Relaxed crystal structures

InAsTe3 (P21/m), relaxed in HSE06:
{"group": "P2_1/m", "cell": {"a": 7.877, "b": 4.088, "c": 13.655, "beta": 95.36}, "sites": [["In", "2e", 0.0615, 0.25, 0.8983], ["As", "2e", 0.3439, 0.25, 0.6903], ["Te", "2e", 0.754, 0.25, 0.9961], ["Te", "2e", 0.0175, 0.25, 0.6984], ["Te", "2e", 0.6276, 0.25, 0.4366]]}

LiLaSe2 (R-3m), relaxed in HSE06:
{"group": "R-3m", "cell": {"a": 4.289, "c": 19.472}, "sites": [["Li", "3a", 0, 0, 0], ["La", "3b", 0, 0, 0.5], ["Se", "6c", 0, 0, 0.2534]]}

AgHg2BSe4 (I-4), relaxed in HSE06:
{"group": "I-4", "cell": {"a": 5.786, "c": 11.512}, "sites": [["Ag", "2a", 0, 0, 0], ["Hg", "2b", 0, 0, 0.5], ["Hg", "2c", 0, 0.5, 0.25], ["B", "2d", 0, 0.5, 0.75], ["Se", "8g", 0.2008, 0.2933, 0.8574]]}
